Relaxed structures from a DFT study of the etch step *AlF + *F → AlF2(g) (the Al is an adatom, and takes F from the terrace) on Al(111) with 8.2 F per nm² on its terrace

They can include metastable forms and reference structures, such as a clean host or a free molecule. Learned potentials proposed many of the starting structures, and made any amorphous part.

A slab (Al65F10), relaxed in r2SCAN+rVV10 with the first 32 atoms held:
75
Lattice="11.281 0 0 -5.6405 9.7696 0 0 0 22.5" pbc="T T F"
Al 0 1.628 6
Al 2.82 1.628 6
Al 5.641 1.628 6
Al 8.461 1.628 6
Al -1.41 4.071 6
Al 1.41 4.071 6
Al 4.23 4.071 6
Al 7.051 4.071 6
Al -2.82 6.513 6
Al 0 6.513 6
Al 2.82 6.513 6
Al 5.641 6.513 6
Al -4.23 8.956 6
Al -1.41 8.956 6
Al 1.41 8.956 6
Al 4.23 8.956 6
Al 1.41 0.814 8.303
Al 4.23 0.814 8.303
Al 7.051 0.814 8.303
Al 9.871 0.814 8.303
Al 0 3.257 8.303
Al 2.82 3.257 8.303
Al 5.64 3.257 8.303
Al 8.461 3.257 8.303
Al -1.41 5.699 8.303
Al 1.41 5.699 8.303
Al 4.23 5.699 8.303
Al 7.051 5.699 8.303
Al -2.82 8.141 8.303
Al 0 8.141 8.303
Al 2.82 8.141 8.303
Al 5.641 8.141 8.303
Al 4.222 2.384 10.494
Al 8.471 4.787 10.495
Al 6.997 7.339 10.544
Al 8.474 0.054 10.594
Al -1.326 2.48 10.586
Al 1.449 2.475 10.621
Al 6.964 2.456 10.605
Al 0.01 4.895 10.605
Al 2.856 4.949 10.577
Al 5.66 4.893 10.57
Al 1.374 7.357 10.571
Al 5.587 0.009 10.693
Al -1.443 7.338 10.664
Al 4.25 7.382 10.659
Al -2.891 9.724 10.698
Al 0.003 0.054 10.89
Al -3.049 6.178 12.647
Al 8.521 1.818 12.686
Al 4.374 3.817 12.676
Al 1.423 8.987 12.781
Al 2.99 1.597 12.886
Al 1.673 4.339 12.879
Al 2.766 6.77 12.922
Al 0.188 2.044 12.989
Al 5.536 6.125 13.042
Al -0.162 6.409 12.968
Al -1.63 8.843 13.044
Al -4.42 8.565 13.087
Al 4.173 9.068 13.105
Al 5.66 1.496 13.395
Al -1.544 4.14 13.657
Al 7.037 3.883 13.81
F 1.547 1.352 14.044
F 9.21 0.741 14.094
F -0.678 7.743 14.194
F 6.533 0.108 14.305
F -3.063 8.716 14.283
F 5.554 8.91 14.34
F -0.512 2.885 14.509
F 6.242 2.586 14.834
Al 3.592 5.154 14.784
F 8.447 4.108 15.013
F 3.609 4.948 16.423

A slab (Al65F10), relaxed in r2SCAN+rVV10 with the first 32 atoms held:
75
Lattice="11.281 0 0 -5.6405 9.7696 0 0 0 22.5" pbc="T T F"
Al 0 1.628 6
Al 2.82 1.628 6
Al 5.641 1.628 6
Al 8.461 1.628 6
Al -1.41 4.071 6
Al 1.41 4.071 6
Al 4.23 4.071 6
Al 7.051 4.071 6
Al -2.82 6.513 6
Al 0 6.513 6
Al 2.82 6.513 6
Al 5.641 6.513 6
Al -4.23 8.956 6
Al -1.41 8.956 6
Al 1.41 8.956 6
Al 4.23 8.956 6
Al 1.41 0.814 8.303
Al 4.23 0.814 8.303
Al 7.051 0.814 8.303
Al 9.871 0.814 8.303
Al 0 3.257 8.303
Al 2.82 3.257 8.303
Al 5.64 3.257 8.303
Al 8.461 3.257 8.303
Al -1.41 5.699 8.303
Al 1.41 5.699 8.303
Al 4.23 5.699 8.303
Al 7.051 5.699 8.303
Al -2.82 8.141 8.303
Al 0 8.141 8.303
Al 2.82 8.141 8.303
Al 5.641 8.141 8.303
Al 7.022 7.336 10.419
Al -1.353 2.453 10.52
Al 6.989 2.454 10.521
Al 2.86 0.027 10.59
Al 4.233 2.419 10.648
Al 8.478 4.766 10.645
Al -0.032 4.896 10.635
Al 2.828 4.91 10.552
Al -1.394 7.32 10.558
Al 1.405 7.345 10.552
Al 2.812 9.739 10.563
Al 11.211 0.045 10.684
Al 1.419 2.393 10.653
Al 5.709 4.942 10.7
Al 4.279 7.35 10.718
Al 5.61 0.018 10.805
Al 8.467 1.716 12.542
Al -3.036 6.487 12.564
Al -4.232 8.827 12.607
Al 1.411 4.073 12.75
Al 4.199 4.105 12.757
Al 2.723 6.58 12.84
Al 0.032 6.497 12.92
Al 2.796 1.634 13.037
Al -1.519 8.715 12.983
Al 1.434 8.966 12.992
Al -0.024 1.697 13.206
Al 5.7 1.705 13.187
Al 4.231 8.936 13.234
Al -1.417 4.073 13.257
Al 7 4.105 13.422
Al 5.513 6.449 13.393
F 4.165 1.481 14.231
F 6.484 0.4 14.284
F 1.489 1.474 14.314
F -0.78 5.519 14.265
F 10.401 0.527 14.378
F 8.486 3.96 14.522
F 4.958 7.743 14.55
F 6.288 5.357 14.656
F -1.522 8.627 14.666
Al 2.777 4.906 14.851
F 2.815 4.832 16.496

A slab (Al65F10), relaxed in r2SCAN+rVV10 with the first 32 atoms held:
75
Lattice="11.281 0 0 -5.6405 9.7696 0 0 0 22.5" pbc="T T F"
Al 0 1.628 6
Al 2.82 1.628 6
Al 5.641 1.628 6
Al 8.461 1.628 6
Al -1.41 4.071 6
Al 1.41 4.071 6
Al 4.23 4.071 6
Al 7.051 4.071 6
Al -2.82 6.513 6
Al 0 6.513 6
Al 2.82 6.513 6
Al 5.641 6.513 6
Al -4.23 8.956 6
Al -1.41 8.956 6
Al 1.41 8.956 6
Al 4.23 8.956 6
Al 1.41 0.814 8.303
Al 4.23 0.814 8.303
Al 7.051 0.814 8.303
Al 9.871 0.814 8.303
Al 0 3.257 8.303
Al 2.82 3.257 8.303
Al 5.64 3.257 8.303
Al 8.461 3.257 8.303
Al -1.41 5.699 8.303
Al 1.41 5.699 8.303
Al 4.23 5.699 8.303
Al 7.051 5.699 8.303
Al -2.82 8.141 8.303
Al 0 8.141 8.303
Al 2.82 8.141 8.303
Al 5.641 8.141 8.303
Al 2.815 0.013 10.536
Al 11.241 0.052 10.496
Al 7.023 2.404 10.524
Al 2.837 4.874 10.538
Al 4.272 7.331 10.541
Al 4.254 2.395 10.636
Al -1.335 2.51 10.588
Al -0.018 4.91 10.558
Al 5.665 4.863 10.591
Al 7.084 7.259 10.628
Al 1.4 7.371 10.569
Al 2.803 9.703 10.574
Al 1.403 2.423 10.726
Al -2.785 4.927 10.686
Al -1.442 7.335 10.717
Al 0.046 9.741 10.909
Al 8.51 1.615 12.582
Al -4.456 8.996 12.615
Al 2.914 6.569 12.673
Al 7.019 3.863 12.778
Al 4.173 4.093 12.781
Al 1.406 4.24 12.765
Al 0.135 6.603 12.821
Al -1.764 9.008 12.926
Al 5.61 6.499 12.957
Al 4.196 9.027 13.027
Al 2.778 1.722 13.094
Al -0.032 1.715 13.228
Al -1.456 4.121 13.151
Al 5.495 1.523 13.292
Al -2.891 6.502 13.45
Al 1.486 9.026 13.562
F 6.251 2.952 14.245
F 0.522 7.665 14.321
F 1.446 1.599 14.4
F -0.781 2.948 14.426
F 6.82 6.405 14.407
F -2.196 7.914 14.399
F -2.037 5.275 14.511
F 6.248 0.449 14.618
F 2.999 8.957 14.567
Al 2.856 5.021 14.845
F 2.837 5.164 16.487

A slab (Al64F8), relaxed in r2SCAN+rVV10 with the first 32 atoms held:
72
Lattice="11.281 0 0 -5.6405 9.7696 0 0 0 22.5" pbc="T T F"
Al 0 1.628 6
Al 2.82 1.628 6
Al 5.641 1.628 6
Al 8.461 1.628 6
Al -1.41 4.071 6
Al 1.41 4.071 6
Al 4.23 4.071 6
Al 7.051 4.071 6
Al -2.82 6.513 6
Al 0 6.513 6
Al 2.82 6.513 6
Al 5.641 6.513 6
Al -4.23 8.956 6
Al -1.41 8.956 6
Al 1.41 8.956 6
Al 4.23 8.956 6
Al 1.41 0.814 8.303
Al 4.23 0.814 8.303
Al 7.051 0.814 8.303
Al 9.871 0.814 8.303
Al 0 3.257 8.303
Al 2.82 3.257 8.303
Al 5.64 3.257 8.303
Al 8.461 3.257 8.303
Al -1.41 5.699 8.303
Al 1.41 5.699 8.303
Al 4.23 5.699 8.303
Al 7.051 5.699 8.303
Al -2.82 8.141 8.303
Al 0 8.141 8.303
Al 2.82 8.141 8.303
Al 5.641 8.141 8.303
Al 7.008 2.416 10.479
Al -0.041 4.885 10.491
Al 2.844 4.911 10.51
Al -1.414 7.354 10.506
Al 2.823 9.733 10.521
Al 0.044 0.023 10.59
Al 4.223 2.396 10.619
Al -1.386 2.477 10.625
Al 5.614 4.887 10.641
Al 4.261 7.341 10.572
Al 7.002 7.299 10.563
Al -2.834 9.713 10.573
Al 1.416 2.447 10.685
Al -2.79 4.904 10.683
Al 1.379 7.331 10.666
Al 5.659 0.016 10.818
Al 8.365 1.555 12.661
Al 6.973 3.851 12.745
Al 1.374 4.345 12.7
Al -2.886 7.902 12.749
Al -0.463 6.421 12.78
Al 2.973 6.59 12.833
Al 4.045 4.029 12.896
Al 4.26 8.997 12.855
Al 3.18 1.024 12.967
Al 0.026 1.583 12.989
Al 5.81 6.489 13
Al 1.384 8.844 13.17
Al -1.588 3.989 13.334
Al 5.637 1.608 13.831
F 1.576 1.203 13.887
F 0.194 7.631 13.952
F -0.557 2.75 14.306
F 6.425 0.146 14.584
Al 5.547 4.192 14.937
Al 7.765 5.915 14.899
F -2.16 4.72 14.957
F 5.651 2.471 15.511
F -3.032 7.117 15.932
F 6.699 4.919 16.081

A slab (Al64F8), relaxed in r2SCAN+rVV10 with the first 32 atoms held:
72
Lattice="11.281 0 0 -5.6405 9.7696 0 0 0 22.5" pbc="T T F"
Al 0 1.628 6
Al 2.82 1.628 6
Al 5.641 1.628 6
Al 8.461 1.628 6
Al -1.41 4.071 6
Al 1.41 4.071 6
Al 4.23 4.071 6
Al 7.051 4.071 6
Al -2.82 6.513 6
Al 0 6.513 6
Al 2.82 6.513 6
Al 5.641 6.513 6
Al -4.23 8.956 6
Al -1.41 8.956 6
Al 1.41 8.956 6
Al 4.23 8.956 6
Al 1.41 0.814 8.303
Al 4.23 0.814 8.303
Al 7.051 0.814 8.303
Al 9.871 0.814 8.303
Al 0 3.257 8.303
Al 2.82 3.257 8.303
Al 5.64 3.257 8.303
Al 8.461 3.257 8.303
Al -1.41 5.699 8.303
Al 1.41 5.699 8.303
Al 4.23 5.699 8.303
Al 7.051 5.699 8.303
Al -2.82 8.141 8.303
Al 0 8.141 8.303
Al 2.82 8.141 8.303
Al 5.641 8.141 8.303
Al 9.842 2.43 10.535
Al -2.821 4.889 10.546
Al -4.198 7.325 10.496
Al -1.372 7.289 10.521
Al 0.014 9.761 10.456
Al 2.82 0.015 10.584
Al 8.545 0.02 10.606
Al 1.431 2.423 10.648
Al 7.073 2.443 10.557
Al 4.179 2.491 10.612
Al 0.058 4.862 10.613
Al 5.584 4.874 10.554
Al 1.472 7.264 10.614
Al 4.192 7.299 10.658
Al -5.618 9.744 10.66
Al 2.822 4.886 11.049
Al 1.398 9.053 12.64
Al 5.613 1.58 12.677
Al 5.826 6.552 12.72
Al -1.301 8.902 12.724
Al -0.242 1.623 12.785
Al -1.558 4.073 12.799
Al 6.954 4.12 12.835
Al -2.728 6.511 12.848
Al -4.087 8.845 12.849
Al 0.026 6.536 12.893
Al 2.871 1.523 12.996
Al 1.125 3.867 13.01
Al 4.306 8.842 13.052
Al 8.23 1.733 13.157
Al 4.267 4.017 13.271
Al 2.909 6.493 13.475
F 1.926 0.411 14.134
F 10.55 0.442 14.139
F 3.458 2.678 14.297
F 1.287 6.517 14.284
F 3.697 5.243 14.536
F 3.569 7.889 14.469
F 1.211 3.942 14.686
F 8.245 1.605 14.834

A slab (Al64F8), relaxed in r2SCAN+rVV10 with the first 32 atoms held:
72
Lattice="11.281 0 0 -5.6405 9.7696 0 0 0 22.5" pbc="T T F"
Al 0 1.628 6
Al 2.82 1.628 6
Al 5.641 1.628 6
Al 8.461 1.628 6
Al -1.41 4.071 6
Al 1.41 4.071 6
Al 4.23 4.071 6
Al 7.051 4.071 6
Al -2.82 6.513 6
Al 0 6.513 6
Al 2.82 6.513 6
Al 5.641 6.513 6
Al -4.23 8.956 6
Al -1.41 8.956 6
Al 1.41 8.956 6
Al 4.23 8.956 6
Al 1.41 0.814 8.303
Al 4.23 0.814 8.303
Al 7.051 0.814 8.303
Al 9.871 0.814 8.303
Al 0 3.257 8.303
Al 2.82 3.257 8.303
Al 5.64 3.257 8.303
Al 8.461 3.257 8.303
Al -1.41 5.699 8.303
Al 1.41 5.699 8.303
Al 4.23 5.699 8.303
Al 7.051 5.699 8.303
Al -2.82 8.141 8.303
Al 0 8.141 8.303
Al 2.82 8.141 8.303
Al 5.641 8.141 8.303
Al 7.069 2.415 10.469
Al -0.018 4.929 10.506
Al 1.436 7.361 10.525
Al 8.487 0.008 10.582
Al 11.244 0.015 10.62
Al 1.437 2.445 10.572
Al -1.395 2.46 10.604
Al 2.874 4.843 10.587
Al 5.624 4.879 10.617
Al -2.802 4.953 10.576
Al 4.273 7.281 10.555
Al -0.025 9.753 10.585
Al 2.842 0.005 10.689
Al 4.191 2.414 10.679
Al -1.476 7.36 10.67
Al 7.046 7.302 10.788
Al 7.132 3.901 12.638
Al 5.839 1.61 12.731
Al 2.77 6.49 12.742
Al 0.112 6.628 12.699
Al -1.426 4.228 12.837
Al 1.296 4.199 12.752
Al 4.143 8.737 12.84
Al -4.417 9.113 12.826
Al 8.553 1.605 12.888
Al 0.054 1.838 12.912
Al 1.438 8.989 12.898
Al 4.271 3.901 13.066
Al 5.669 6.232 13.094
Al 2.756 1.577 13.174
Al -1.371 8.93 13.156
Al -2.853 6.512 13.421
F 5.458 8.787 14.136
F 9.95 1.484 14.157
F 3.728 0.483 14.335
F 3.335 2.934 14.329
F 4.778 5.122 14.345
F -2.001 5.172 14.372
F 6.915 6.506 14.45
F -2.085 7.782 14.462

A slab (Al64F8), relaxed in r2SCAN+rVV10 with the first 32 atoms held:
72
Lattice="11.281 0 0 -5.6405 9.7696 0 0 0 22.5" pbc="T T F"
Al 0 1.628 6
Al 2.82 1.628 6
Al 5.641 1.628 6
Al 8.461 1.628 6
Al -1.41 4.071 6
Al 1.41 4.071 6
Al 4.23 4.071 6
Al 7.051 4.071 6
Al -2.82 6.513 6
Al 0 6.513 6
Al 2.82 6.513 6
Al 5.641 6.513 6
Al -4.23 8.956 6
Al -1.41 8.956 6
Al 1.41 8.956 6
Al 4.23 8.956 6
Al 1.41 0.814 8.303
Al 4.23 0.814 8.303
Al 7.051 0.814 8.303
Al 9.871 0.814 8.303
Al 0 3.257 8.303
Al 2.82 3.257 8.303
Al 5.64 3.257 8.303
Al 8.461 3.257 8.303
Al -1.41 5.699 8.303
Al 1.41 5.699 8.303
Al 4.23 5.699 8.303
Al 7.051 5.699 8.303
Al -2.82 8.141 8.303
Al 0 8.141 8.303
Al 2.82 8.141 8.303
Al 5.641 8.141 8.303
Al 0.077 0.029 10.486
Al 4.22 2.48 10.485
Al 8.441 4.857 10.466
Al 4.226 7.308 10.535
Al 8.402 0.016 10.635
Al 7.09 2.414 10.584
Al 1.371 2.464 10.617
Al 0.02 4.897 10.573
Al 2.848 4.881 10.577
Al 5.606 4.879 10.623
Al -1.383 7.334 10.571
Al 7.021 7.368 10.642
Al 0.024 9.76 10.562
Al 9.905 2.357 10.673
Al 1.394 7.322 10.716
Al -2.816 9.722 10.651
Al 4.373 9.013 12.524
Al -2.836 6.38 12.642
Al 2.859 1.713 12.694
Al 5.515 1.736 12.709
Al -1.536 4.1 12.659
Al 7.011 4.009 12.855
Al 1.438 4.118 12.904
Al 2.886 6.493 12.915
Al -1.341 8.999 12.929
Al 5.68 6.533 12.974
Al 8.541 1.652 13.134
Al -0.126 6.452 13.061
Al 1.386 8.941 13.083
Al -4.173 9.027 13.245
Al 0.106 1.634 13.279
Al 4.246 4.13 13.375
F 7.579 0.514 14.243
F 2.299 7.728 14.169
F 0.709 3.1 14.283
F 6.306 7.717 14.324
F -2.621 8.872 14.283
F 9.915 1.595 14.408
F -0.086 6.407 14.747
F 4.177 4.031 15.052

A slab (Al64F8), relaxed in r2SCAN+rVV10 with the first 32 atoms held:
72
Lattice="11.281 0 0 -5.6405 9.7696 0 0 0 22.5" pbc="T T F"
Al 0 1.628 6
Al 2.82 1.628 6
Al 5.641 1.628 6
Al 8.461 1.628 6
Al -1.41 4.071 6
Al 1.41 4.071 6
Al 4.23 4.071 6
Al 7.051 4.071 6
Al -2.82 6.513 6
Al 0 6.513 6
Al 2.82 6.513 6
Al 5.641 6.513 6
Al -4.23 8.956 6
Al -1.41 8.956 6
Al 1.41 8.956 6
Al 4.23 8.956 6
Al 1.41 0.814 8.303
Al 4.23 0.814 8.303
Al 7.051 0.814 8.303
Al 9.871 0.814 8.303
Al 0 3.257 8.303
Al 2.82 3.257 8.303
Al 5.64 3.257 8.303
Al 8.461 3.257 8.303
Al -1.41 5.699 8.303
Al 1.41 5.699 8.303
Al 4.23 5.699 8.303
Al 7.051 5.699 8.303
Al -2.82 8.141 8.303
Al 0 8.141 8.303
Al 2.82 8.141 8.303
Al 5.641 8.141 8.303
Al 4.183 2.444 10.488
Al 7.07 2.447 10.513
Al -0.005 4.841 10.548
Al 5.668 4.861 10.546
Al 4.192 7.317 10.531
Al 0.029 0.003 10.56
Al 2.857 0.014 10.563
Al 1.439 2.428 10.581
Al 9.874 2.391 10.612
Al 8.434 4.846 10.593
Al 2.771 4.916 10.612
Al -4.201 7.314 10.595
Al -1.423 7.351 10.55
Al 0.083 9.75 10.574
Al 1.438 7.346 10.747
Al 2.824 9.74 10.774
Al 5.555 1.809 12.62
Al 4.21 4.077 12.716
Al -0.21 6.4 12.671
Al 5.529 6.455 12.783
Al -4.068 8.934 12.814
Al 4.473 8.907 12.796
Al -1.215 9.108 12.797
Al 0.084 1.633 12.889
Al 8.291 1.753 12.893
Al -1.462 3.985 12.879
Al 1.355 4.023 12.937
Al -2.899 6.425 12.902
Al 2.844 1.621 13.226
Al 2.764 6.449 13.168
Al 1.516 8.973 13.344
Al 6.966 4.132 13.379
F 10.403 0.547 14.064
F -3.293 7.792 14.124
F 7.798 0.626 14.302
F 1.941 5.168 14.288
F -0.067 8.913 14.271
F 2.275 7.718 14.438
F 2.879 1.621 14.912
F 6.928 4.032 15.054

A slab (Al64F8), relaxed in r2SCAN+rVV10 with the first 32 atoms held:
72
Lattice="11.281 0 0 -5.6405 9.7696 0 0 0 22.5" pbc="T T F"
Al 0 1.628 6
Al 2.82 1.628 6
Al 5.641 1.628 6
Al 8.461 1.628 6
Al -1.41 4.071 6
Al 1.41 4.071 6
Al 4.23 4.071 6
Al 7.051 4.071 6
Al -2.82 6.513 6
Al 0 6.513 6
Al 2.82 6.513 6
Al 5.641 6.513 6
Al -4.23 8.956 6
Al -1.41 8.956 6
Al 1.41 8.956 6
Al 4.23 8.956 6
Al 1.41 0.814 8.303
Al 4.23 0.814 8.303
Al 7.051 0.814 8.303
Al 9.871 0.814 8.303
Al 0 3.257 8.303
Al 2.82 3.257 8.303
Al 5.64 3.257 8.303
Al 8.461 3.257 8.303
Al -1.41 5.699 8.303
Al 1.41 5.699 8.303
Al 4.23 5.699 8.303
Al 7.051 5.699 8.303
Al -2.82 8.141 8.303
Al 0 8.141 8.303
Al 2.82 8.141 8.303
Al 5.641 8.141 8.303
Al 5.58 0.023 10.519
Al 11.239 0.027 10.542
Al 2.813 4.906 10.516
Al 5.686 4.884 10.522
Al 1.45 7.335 10.515
Al 2.828 0.013 10.587
Al -1.374 2.416 10.585
Al 1.386 2.423 10.607
Al 7.026 2.4 10.568
Al -0.009 4.858 10.573
Al -1.445 7.28 10.58
Al 4.239 7.33 10.647
Al 2.849 9.732 10.634
Al 4.258 2.433 10.679
Al -2.796 4.899 10.681
Al -4.165 7.311 10.683
Al 4.166 4.275 12.711
Al 0.142 6.527 12.691
Al 1.187 9.046 12.717
Al 8.507 1.578 12.797
Al 7.015 3.886 12.772
Al -1.529 8.761 12.815
Al -4.39 9.237 12.759
Al 2.846 1.725 12.931
Al 1.445 4.172 12.873
Al 5.782 6.474 12.877
Al 2.817 6.565 12.935
Al -1.369 3.977 12.971
Al 5.599 1.581 13.141
Al 4.261 8.87 13.056
Al -2.801 6.344 13.44
Al 0.267 1.904 13.706
F 9.36 0.533 14.097
F 6.251 2.944 14.241
F 4.122 1.472 14.282
F 3.391 7.729 14.279
F -2.166 7.818 14.322
F -1.954 5.087 14.441
F 6.914 6.412 14.396
F 0.182 1.765 15.366

A slab (Al65F10), relaxed in r2SCAN+rVV10 with the first 32 atoms held:
75
Lattice="11.281 0 0 -5.6405 9.7696 0 0 0 22.5" pbc="T T F"
Al 0 1.628 6
Al 2.82 1.628 6
Al 5.641 1.628 6
Al 8.461 1.628 6
Al -1.41 4.071 6
Al 1.41 4.071 6
Al 4.23 4.071 6
Al 7.051 4.071 6
Al -2.82 6.513 6
Al 0 6.513 6
Al 2.82 6.513 6
Al 5.641 6.513 6
Al -4.23 8.956 6
Al -1.41 8.956 6
Al 1.41 8.956 6
Al 4.23 8.956 6
Al 1.41 0.814 8.303
Al 4.23 0.814 8.303
Al 7.051 0.814 8.303
Al 9.871 0.814 8.303
Al 0 3.257 8.303
Al 2.82 3.257 8.303
Al 5.64 3.257 8.303
Al 8.461 3.257 8.303
Al -1.41 5.699 8.303
Al 1.41 5.699 8.303
Al 4.23 5.699 8.303
Al 7.051 5.699 8.303
Al -2.82 8.141 8.303
Al 0 8.141 8.303
Al 2.82 8.141 8.303
Al 5.641 8.141 8.303
Al 4.225 2.458 10.467
Al -2.803 4.855 10.539
Al 4.212 7.236 10.49
Al 0.041 0.045 10.581
Al 1.364 2.454 10.558
Al 0.03 4.904 10.643
Al 2.781 4.899 10.569
Al 5.718 4.917 10.627
Al -1.416 7.337 10.607
Al 1.398 7.323 10.588
Al 6.981 7.372 10.574
Al -2.857 9.724 10.65
Al 0.023 9.761 10.552
Al 8.482 0.034 10.666
Al 9.853 2.407 10.726
Al 7.12 2.465 10.691
Al 4.473 8.652 12.606
Al 2.852 1.724 12.675
Al 5.511 1.667 12.689
Al 4.201 4.082 12.698
Al -2.958 6.424 12.707
Al -1.363 4.179 12.804
Al 1.468 8.948 12.911
Al 1.436 4.01 13.049
Al 0.037 6.64 12.963
Al -1.42 8.991 12.988
Al 0.032 1.457 13.117
Al 2.852 6.501 13.061
Al 8.396 1.672 13.368
Al 6.884 4.118 13.363
Al -4.151 8.674 13.859
Al 5.477 6.455 14.117
F 7.666 0.26 14.309
F 9.919 1.499 14.345
F 0.911 0.482 14.503
F 7.702 2.924 14.521
F -2.483 8.921 14.565
F 3.84 6.45 14.831
F 6.244 5.033 14.908
F 1.252 4.109 14.96
Al -0.247 5.092 15.046
F 6.364 7.657 15.178
F -0.689 5.237 16.622

A slab (Al65F10), relaxed in r2SCAN+rVV10 with the first 32 atoms held:
75
Lattice="11.281 0 0 -5.6405 9.7696 0 0 0 22.5" pbc="T T F"
Al 0 1.628 6
Al 2.82 1.628 6
Al 5.641 1.628 6
Al 8.461 1.628 6
Al -1.41 4.071 6
Al 1.41 4.071 6
Al 4.23 4.071 6
Al 7.051 4.071 6
Al -2.82 6.513 6
Al 0 6.513 6
Al 2.82 6.513 6
Al 5.641 6.513 6
Al -4.23 8.956 6
Al -1.41 8.956 6
Al 1.41 8.956 6
Al 4.23 8.956 6
Al 1.41 0.814 8.303
Al 4.23 0.814 8.303
Al 7.051 0.814 8.303
Al 9.871 0.814 8.303
Al 0 3.257 8.303
Al 2.82 3.257 8.303
Al 5.64 3.257 8.303
Al 8.461 3.257 8.303
Al -1.41 5.699 8.303
Al 1.41 5.699 8.303
Al 4.23 5.699 8.303
Al 7.051 5.699 8.303
Al -2.82 8.141 8.303
Al 0 8.141 8.303
Al 2.82 8.141 8.303
Al 5.641 8.141 8.303
Al 0.071 0.029 10.497
Al 4.163 2.391 10.506
Al 9.805 2.496 10.523
Al 8.455 4.861 10.535
Al 1.447 7.307 10.543
Al 7.011 7.362 10.518
Al 8.513 0.038 10.604
Al 1.395 2.436 10.57
Al 2.813 4.878 10.582
Al -1.379 7.311 10.637
Al 4.26 7.258 10.567
Al 7.042 2.447 10.699
Al 0.05 4.888 10.653
Al 5.69 4.907 10.692
Al 0.017 9.734 10.652
Al -2.805 9.672 10.991
Al -0.267 1.741 12.733
Al -3.01 6.432 12.666
Al 4.65 8.863 12.694
Al 5.403 1.666 12.754
Al 4.091 3.932 12.763
Al -1.429 4.225 12.818
Al 1.723 8.831 12.838
Al 0.228 6.596 12.944
Al 2.499 1.668 12.967
Al 3.067 6.495 13.042
Al 8.364 1.722 13.09
Al 1.403 4.103 13.099
Al -1.167 8.814 13.196
Al 6.811 4.095 13.304
Al -3.906 8.785 13.917
F 7.72 0.34 14.134
Al 5.762 6.627 14.081
F 5.041 0.574 14.166
F 7.706 2.901 14.4
F 1.916 0.721 14.517
F 4.085 6.514 14.718
F -2.244 8.521 14.663
F 6.323 5.09 14.843
F 1.164 4.128 15
Al -0.325 5.128 15.058
F 6.532 7.822 15.247
F -0.782 5.292 16.629

A slab (Al65F10), relaxed in r2SCAN+rVV10 with the first 32 atoms held:
75
Lattice="11.281 0 0 -5.6405 9.7696 0 0 0 22.5" pbc="T T F"
Al 0 1.628 6
Al 2.82 1.628 6
Al 5.641 1.628 6
Al 8.461 1.628 6
Al -1.41 4.071 6
Al 1.41 4.071 6
Al 4.23 4.071 6
Al 7.051 4.071 6
Al -2.82 6.513 6
Al 0 6.513 6
Al 2.82 6.513 6
Al 5.641 6.513 6
Al -4.23 8.956 6
Al -1.41 8.956 6
Al 1.41 8.956 6
Al 4.23 8.956 6
Al 1.41 0.814 8.303
Al 4.23 0.814 8.303
Al 7.051 0.814 8.303
Al 9.871 0.814 8.303
Al 0 3.257 8.303
Al 2.82 3.257 8.303
Al 5.64 3.257 8.303
Al 8.461 3.257 8.303
Al -1.41 5.699 8.303
Al 1.41 5.699 8.303
Al 4.23 5.699 8.303
Al 7.051 5.699 8.303
Al -2.82 8.141 8.303
Al 0 8.141 8.303
Al 2.82 8.141 8.303
Al 5.641 8.141 8.303
Al 4.208 2.444 10.475
Al 1.337 2.466 10.504
Al 8.464 4.838 10.535
Al 4.272 7.27 10.496
Al 0.078 0.024 10.609
Al 8.443 0.023 10.571
Al 0.027 4.898 10.642
Al 2.788 4.883 10.56
Al -1.385 7.345 10.556
Al 1.397 7.313 10.552
Al 5.642 0 10.662
Al 7.097 2.423 10.72
Al 9.839 2.368 10.712
Al 5.7 4.896 10.693
Al 7.012 7.346 10.731
Al -2.825 9.696 10.729
Al 2.685 1.802 12.607
Al 4.268 8.824 12.571
Al -2.683 6.416 12.668
Al 5.42 1.749 12.776
Al -1.351 4.106 12.792
Al 4.137 4.089 12.776
Al 2.895 6.492 12.845
Al 1.53 8.878 12.846
Al 0.071 6.637 12.982
Al 1.397 4.087 13.106
Al -1.318 8.98 13.133
Al -0.063 1.549 13.186
Al 7.014 3.996 13.158
Al 5.686 6.441 13.249
Al 8.423 1.639 13.401
Al -4.179 8.896 13.463
F 7.564 0.264 14.245
F 4.984 0.644 14.18
F 6.39 5.162 14.429
F -2.627 8.834 14.431
F 0.846 0.513 14.463
F 9.868 1.538 14.486
F 7.634 2.877 14.507
F 6.262 7.672 14.527
F 1.219 4.163 15.016
Al -0.317 5.096 15.065
F -0.833 5.165 16.624
